Relaxed surfaces of CaPd3O4 (Pm-3n)

Miller indices refer to the conventional cell with roughly a = 5.7 Å. A slab's termination, or an adsorbate's site, needn't be the most stable one. Unless it was free, the lattice is the bulk crystal's, which may come from another functional.

A (211) slab (10 Ca, 40 O and 30 Pd atoms), relaxed in r2SCAN:
80
Lattice="8.1481 0 0 0 9.9794 0 0 0 26.7808" pbc="T T F"
O 2.006 2.559 7.67
O 6.142 7.548 7.67
Pd 3.097 4.075 8.215
Pd 5.052 9.065 8.215
Pd 2.036 0.869 8.713
O 8.144 0.853 8.678
Ca 0.101 3.331 8.722
O 0.004 5.842 8.678
Pd 6.112 5.859 8.713
Ca 8.047 8.321 8.722
O 4.06 0.768 8.77
O 4.088 5.757 8.77
Pd 5.107 2.41 9.227
Pd 3.042 7.399 9.227
O 6.154 4.087 9.779
O 1.995 9.076 9.779
O 2.022 4.168 9.932
O 6.126 9.157 9.932
Pd 7.149 0.856 10.427
Pd 0.999 5.846 10.427
O 0.004 2.497 11.04
Ca 4.099 4.98 11.034
O 8.144 7.487 11.04
Ca 4.049 9.969 11.034
Pd 2.039 2.498 11.09
O 4.049 2.487 11.094
O 4.099 7.477 11.094
Pd 6.11 7.488 11.09
Pd 7.122 4.143 11.596
Pd 1.026 9.133 11.596
O 2.031 0.811 12.21
O 6.115 0.842 12.215
O 2.033 5.831 12.215
O 6.117 5.801 12.21
Pd 5.081 2.496 12.814
Pd 3.067 7.486 12.814
Ca 0 1.663 13.39
Pd 2.024 4.158 13.39
O 4.059 4.158 13.39
O 8.127 4.158 13.39
Ca 0 6.653 13.39
O 0.021 9.148 13.39
O 4.089 9.148 13.39
Pd 6.124 9.148 13.39
Pd 3.067 0.83 13.967
Pd 5.081 5.82 13.967
O 2.033 2.485 14.566
O 6.117 2.515 14.571
O 2.031 7.505 14.571
O 6.115 7.475 14.566
Pd 7.122 4.173 15.185
Pd 1.026 9.162 15.185
O 4.099 0.839 15.687
Pd 6.11 0.829 15.691
O 8.144 0.829 15.741
Ca 4.099 3.337 15.747
O 0.004 5.819 15.741
Pd 2.039 5.818 15.691
O 4.049 5.829 15.687
Ca 4.049 8.326 15.747
Pd 0.999 2.471 16.354
Pd 7.149 7.46 16.354
O 2.022 4.149 16.849
O 6.126 9.138 16.849
O 6.154 4.229 17.002
O 1.995 9.219 17.002
Pd 3.042 0.917 17.554
Pd 5.107 5.907 17.554
O 4.088 2.559 18.011
O 4.06 7.548 18.011
O 0.004 2.474 18.103
Pd 6.112 2.458 18.068
Ca 0.101 4.985 18.059
Pd 2.036 7.447 18.068
O 8.144 7.464 18.103
Ca 8.047 9.975 18.059
Pd 3.097 4.241 18.566
Pd 5.052 9.231 18.566
O 6.142 0.768 19.111
O 2.006 5.758 19.111

A (211) slab (10 Ca, 40 O and 30 Pd atoms), relaxed in r2SCAN with the first 32 atoms held:
80
Lattice="8.1481 0 0 0 9.9794 0 0 0 26.1928" pbc="T T F"
O 2.037 2.495 11.038
O 6.111 2.495 11.038
O 2.037 7.485 11.038
O 6.111 7.485 11.038
Pd 3.056 4.158 11.626
Pd 5.093 9.148 11.626
O 0 0.832 12.214
Pd 2.037 0.832 12.214
O 4.074 0.832 12.214
Ca 0 3.326 12.214
O 0 5.821 12.214
O 4.074 5.821 12.214
Pd 6.111 5.821 12.214
Ca 0 8.316 12.214
Pd 5.093 2.495 12.802
Pd 3.056 7.485 12.802
O 2.037 4.158 13.39
O 6.111 4.158 13.39
O 2.037 9.148 13.39
O 6.111 9.148 13.39
Pd 7.13 0.832 13.978
Pd 1.019 5.821 13.978
Ca 4.074 0 14.566
O 0 2.495 14.566
Pd 2.037 2.495 14.566
O 4.074 2.495 14.566
Ca 4.074 4.99 14.566
O 0 7.485 14.566
O 4.074 7.485 14.566
Pd 6.111 7.485 14.566
Pd 7.13 4.158 15.155
Pd 1.019 9.148 15.155
O 8.113 2.614 7.521
O 0.035 7.603 7.521
O 4.166 2.527 7.604
O 3.982 7.516 7.604
Ca 0.04 0.124 7.707
Pd 6.091 2.61 7.676
Ca 8.108 5.113 7.707
Pd 2.057 7.6 7.676
Pd 3.16 4.08 8.106
Pd 4.988 9.069 8.106
O 6.137 0.718 8.636
O 2.011 5.708 8.636
O 1.976 0.814 8.694
O 6.172 5.804 8.694
Pd 1.004 2.5 9.258
Pd 7.144 7.489 9.258
Ca 4.003 1.623 9.759
Ca 4.145 6.613 9.759
O 0.024 4.168 9.896
O 4.124 4.205 9.916
Pd 6.147 4.19 9.895
Pd 2.001 9.18 9.895
O 4.024 9.194 9.916
O 8.125 9.158 9.896
Pd 7.103 0.829 10.453
Pd 1.045 5.818 10.453
O 2.031 0.818 15.681
O 6.117 5.807 15.681
O 6.097 0.82 15.756
O 2.051 5.809 15.756
Pd 5.089 2.502 16.358
Pd 3.059 7.492 16.358
O 4.073 4.203 16.83
O 4.075 9.192 16.83
Ca 8.143 1.702 16.857
O 0.005 4.236 16.944
Ca 0.005 6.692 16.857
O 8.143 9.226 16.944
Pd 2.062 4.098 16.954
Pd 6.086 9.088 16.954
Pd 3.077 0.893 17.457
Pd 5.072 5.883 17.457
O 1.964 2.406 17.992
O 6.169 2.388 17.989
O 1.979 7.378 17.989
O 6.185 7.396 17.992
Pd 6.871 4.09 18.529
Pd 1.277 9.08 18.529

A (111) slab (8 Ca, 32 O and 24 Pd atoms), relaxed in r2SCAN with the first 24 atoms held:
64
Lattice="8.1481 0 0 4.0741 7.0565 0 0 0 27.4942" pbc="T T F"
Ca 8.148 4.704 11.668
Pd 3.056 0.588 12.5
O 4.074 2.352 12.5
Pd 6.111 2.352 12.5
O 8.148 2.352 12.5
Pd 3.056 4.116 12.5
O 6.111 5.88 12.5
O 10.185 5.88 12.5
Ca 0 0 13.331
O 2.037 1.176 14.163
O 6.111 1.176 14.163
Pd 9.167 2.94 14.163
O 4.074 4.704 14.163
Pd 6.111 4.704 14.163
O 8.148 4.704 14.163
Pd 9.167 6.468 14.163
Ca 4.074 2.352 14.995
O 0 0 15.826
Pd 2.037 0 15.826
O 4.074 0 15.826
Pd 7.13 1.764 15.826
O 2.037 3.528 15.826
O 6.111 3.528 15.826
Pd 3.056 5.292 15.826
O 8.24 2.263 7.614
O 4.074 2.352 7.636
O 5.988 5.845 7.614
O 10.216 6.005 7.614
Pd 5.048 0.558 7.66
Pd 2.033 2.406 7.66
Pd 5.141 4.093 7.66
Ca 0 0 8.292
O 2.055 1.128 9.23
O 6.144 1.215 9.23
Pd 7.207 2.946 9.154
O 4.024 4.713 9.23
Pd 10.142 4.769 9.154
Pd 7.096 6.399 9.154
O 8.148 4.704 9.294
Ca 4.074 2.352 10.023
O 6.112 3.536 10.834
O 10.178 3.525 10.834
O 8.155 7.051 10.834
O 0 0 10.855
Pd 6.116 0.007 10.851
Pd 1.022 1.756 10.851
Pd 5.084 5.293 10.851
Ca 8.148 4.704 16.641
O 4.074 2.352 17.421
Pd 5.131 0.615 17.493
Pd 2.041 2.305 17.493
O 8.173 2.282 17.476
Pd 5.05 4.136 17.493
O 6.038 5.894 17.476
O 10.234 5.937 17.476
Ca 0 0 18.415
Pd 7.085 3.03 19.101
Pd 10.13 4.621 19.101
O 8.148 4.704 19.073
Pd 7.23 6.463 19.101
O 2.13 1.159 19.191
O 6.08 1.265 19.191
O 4.012 4.633 19.191
Ca 4.074 2.352 19.689

A (221) slab (12 Ca, 48 O and 36 Pd atoms), relaxed in r2SCAN with the first 35 atoms held:
96
Lattice="8.1481 0 0 4.0741 12.2222 0 0 0 27.5035" pbc="T T F"
Ca 8.148 2.716 11.831
Pd 9.167 5.772 11.831
Pd 11.204 11.883 11.831
O 2.037 4.074 12.311
O 6.111 4.074 12.311
O 4.074 10.185 12.311
Pd 6.111 10.185 12.311
O 8.148 10.185 12.311
Pd 5.093 2.377 12.791
Ca 4.074 5.432 12.791
Pd 3.056 8.488 12.791
Pd 2.037 0.679 13.272
O 4.074 0.679 13.272
O 8.148 0.679 13.272
O 6.111 6.79 13.272
O 10.185 6.79 13.272
Pd 7.13 5.093 13.752
Ca 8.148 8.148 13.752
Pd 9.167 11.204 13.752
Pd 2.037 3.395 14.232
O 4.074 3.395 14.232
O 8.148 3.395 14.232
O 6.111 9.506 14.232
O 10.185 9.506 14.232
Pd 7.13 1.698 14.712
Pd 5.093 7.809 14.712
Ca 4.074 10.864 14.712
O 2.037 0 15.192
O 6.111 0 15.192
Pd 2.037 6.111 15.192
O 4.074 6.111 15.192
O 8.148 6.111 15.192
Ca 4.074 1.358 15.672
Pd 5.093 4.414 15.672
Pd 7.13 10.525 15.672
O 2.101 2.751 7.585
Pd 2.986 1.085 8.127
Ca 3.766 4.131 8.108
O 1.993 5.489 8.443
O 3.977 11.498 8.584
O 8.138 11.649 8.559
Pd 10.184 11.684 8.596
Pd 9.164 3.74 8.937
Pd 7.224 9.929 9.045
Ca 8.32 6.841 9.089
Pd 6.163 2.174 9.348
O 4.141 2.174 9.393
O 6.257 8.193 9.385
O 10.206 8.191 9.413
O 8.138 2.118 9.527
Ca 4.109 9.479 9.849
Pd 0.938 0.368 9.876
Pd 3.027 6.487 9.899
Pd 6.108 4.792 10.236
O 4.077 4.794 10.333
O 8.127 4.824 10.317
O 6.043 10.908 10.417
O 10.178 10.861 10.438
Ca 4.065 0.046 10.895
Pd 3.075 3.087 10.871
Pd 9.196 9.16 10.872
O 2.049 1.38 11.335
O 4.093 7.487 11.325
Pd 6.141 7.48 11.296
O 6.106 1.339 11.391
O 8.171 7.475 11.371
O 6.108 2.724 16.114
O 8.129 8.821 16.123
O 2.042 2.698 16.164
O 4.051 8.81 16.182
Pd 10.159 8.804 16.198
Pd 0.989 0.991 16.638
Ca 8.183 4.064 16.602
Pd 7.098 7.15 16.627
O 4.072 11.505 17.006
O 2.108 5.401 17.088
O 6.123 5.442 17.057
O 8.194 11.479 17.162
Pd 10.235 11.514 17.171
Pd 3.155 3.719 17.614
Pd 5.12 9.882 17.59
Ca 4.043 6.859 17.686
O 8.077 2.076 17.933
O 4.102 1.964 17.956
Pd 6.089 1.958 18.073
O 6.09 8.144 18.071
O 10.048 8.092 18.105
Ca 7.989 9.439 18.423
Pd 2.998 0.339 18.545
Pd 9.073 6.356 18.465
Pd 6.124 4.652 18.905
O 4.182 4.82 18.908
O 6.241 10.81 18.933
O 8.165 4.64 18.977
Pd 1.079 2.917 19.331
O 2.101 1.425 19.835

A (110) slab (6 Ca, 24 O and 18 Pd atoms), relaxed in r2SCAN:
48
Lattice="5.7616 0 0 0 8.1481 0 0 0 27.2422" pbc="T T F"
O 1.505 6.17 7.59
O 4.256 6.17 7.59
Ca 2.881 7.888 7.644
Pd 0 7.044 8.548
Pd 2.881 5.084 8.566
O 1.446 0.034 9.506
O 4.316 0.034 9.506
Pd 1.437 2.093 9.487
Pd 4.324 2.093 9.487
O 1.506 4.063 9.652
O 4.256 4.063 9.652
Pd 0 5.06 10.532
Pd 2.881 7.169 10.566
Ca 0 0.009 11.529
O 1.434 2.027 11.643
O 4.327 2.027 11.643
Ca 2.881 4.086 11.597
O 1.433 6.13 11.574
O 4.329 6.13 11.574
Pd 2.881 1.026 12.631
Pd 0 3.05 12.633
O 1.44 4.095 13.621
O 4.321 4.095 13.621
Pd 1.44 6.122 13.621
Pd 4.321 6.122 13.621
O 1.44 8.143 13.621
O 4.321 8.143 13.621
Pd 0 1.026 14.611
Pd 2.881 3.05 14.609
O 1.447 2.027 15.599
O 4.315 2.027 15.599
Ca 0 4.086 15.646
Ca 2.881 0.009 15.713
O 1.448 6.13 15.669
O 4.314 6.13 15.669
Pd 2.881 5.06 16.71
Pd 0 7.169 16.676
O 1.375 4.063 17.59
O 4.387 4.063 17.59
O 1.435 0.034 17.736
O 4.327 0.034 17.736
Pd 1.444 2.093 17.756
Pd 4.318 2.093 17.756
Pd 0 5.084 18.676
Pd 2.881 7.044 18.695
Ca 0 7.888 19.598
O 1.376 6.17 19.652
O 4.386 6.17 19.652

A (111) slab (16 Ca, 64 O and 48 Pd atoms), relaxed in r2SCAN:
128
Lattice="8.1481 0 0 0 14.113 0 0 0 28.3259" pbc="T T F"
Ca 8.144 14.11 7.804
O 0.07 2.264 8.327
O 1.917 12.89 8.32
O 6.127 13.07 8.317
Pd 5.111 0.72 8.412
Pd 2.093 2.301 8.417
O 4.07 2.421 8.378
O 6.179 5.77 8.428
O 1.916 5.871 8.426
O 0.007 9.347 8.415
O 4.169 9.535 8.418
Pd 0.926 11.117 8.431
Pd 5.062 4.183 8.464
Pd 1.073 7.62 8.474
Pd 6.11 9.363 8.471
Ca 0.01 4.659 9.124
Ca 4.063 11.804 9.079
Pd 7.168 1.769 10.011
Pd 3.021 5.352 9.98
Pd 6.075 6.997 9.973
Pd 3.137 8.828 9.959
O 2.111 10.583 10.023
O 6.087 10.651 10.034
Pd 7.094 12.39 9.998
Pd 2.026 14.065 10.003
O 4.041 14.07 10.027
O 6.148 3.507 10.052
O 2.03 3.576 10.051
O 8.106 7.023 10.054
O 4.076 7.06 10.102
O 8.147 14.112 10.083
Ca 0.007 9.388 10.845
Ca 4.067 2.373 10.852
O 2.038 8.228 11.639
O 6.105 8.245 11.649
O 2.041 1.171 11.661
O 6.108 1.177 11.669
Pd 1.023 2.946 11.683
O 0.005 4.702 11.697
O 4.086 4.714 11.658
Pd 6.12 4.705 11.688
Pd 1.018 6.464 11.683
Pd 5.088 10.008 11.678
Pd 2.04 11.754 11.669
O 4.068 11.764 11.68
O 8.142 11.753 11.653
Pd 5.079 13.524 11.676
Ca 4.074 7.063 12.492
Ca -0.001 14.108 12.523
Pd 3.053 0.588 13.326
O 0 2.346 13.341
O 4.074 2.355 13.324
Pd 6.11 2.353 13.331
Pd 3.068 4.127 13.327
O 2.046 5.891 13.345
O 6.108 5.889 13.343
Pd 7.122 7.653 13.321
O 0 9.406 13.316
Pd 2.036 9.396 13.316
O 4.075 9.404 13.34
Pd 7.13 11.167 13.322
O 2.029 12.933 13.337
O 6.112 12.934 13.336
Ca 0.006 4.71 14.166
Ca 4.068 11.755 14.16
O 4.074 0.007 14.985
Pd 6.112 0 14.995
Pd 1.021 1.764 14.999
O 2.045 3.532 14.989
O 6.11 3.531 14.99
Pd 5.092 5.298 15.004
O -0.001 7.062 14.986
Pd 2.038 7.069 15.01
O 4.074 7.059 15.01
Pd 5.1 8.812 15.005
O 2.028 10.574 14.981
O 6.114 10.576 14.983
Pd 1.006 12.338 14.998
O 0 14.11 15.002
Ca 4.075 2.357 15.803
Ca 0 9.402 15.834
O 0.006 4.701 16.646
Pd 7.134 6.458 16.648
Pd 3.056 10.001 16.643
O 4.069 11.763 16.629
Pd 6.102 11.761 16.637
Pd 3.051 13.519 16.643
O 2.033 1.181 16.665
O 6.114 1.175 16.657
Pd 7.144 2.941 16.65
Pd 2.034 4.711 16.657
O 4.08 4.713 16.673
O 2.036 8.237 16.687
O 6.117 8.22 16.677
O 8.136 11.751 16.668
Ca 4.067 7.077 17.481
Ca 0.008 14.093 17.474
O 4.075 2.354 18.243
O 8.146 9.405 18.224
Pd 5.054 0.583 18.315
O 0.033 2.395 18.299
Pd 2.049 2.4 18.323
Pd 5.128 4.075 18.328
O 6.135 5.815 18.292
O 1.963 5.882 18.303
O 4.117 9.442 18.272
Pd 1.054 11.113 18.346
O 2.044 12.889 18.275
O 6.074 12.958 18.274
Pd 0.937 7.637 18.367
Pd 6.147 9.468 18.353
Ca 0.011 4.661 19.247
Ca 4.064 11.806 19.202
Pd 1.981 0.051 19.909
Pd 7.111 1.632 19.914
Pd 3.148 5.348 19.895
O 8.053 6.931 19.908
O 4.068 7.118 19.911
Pd 6.112 7.102 19.854
Pd 3.001 8.845 19.852
O 2.158 10.595 19.9
O 6.043 10.695 19.898
Pd 7.161 12.282 19.861
O 0.004 14.044 19.948
O 4.004 0.088 19.999
O 6.095 3.395 20.009
O 2.157 3.575 20.006
Ca 4.078 2.355 20.522
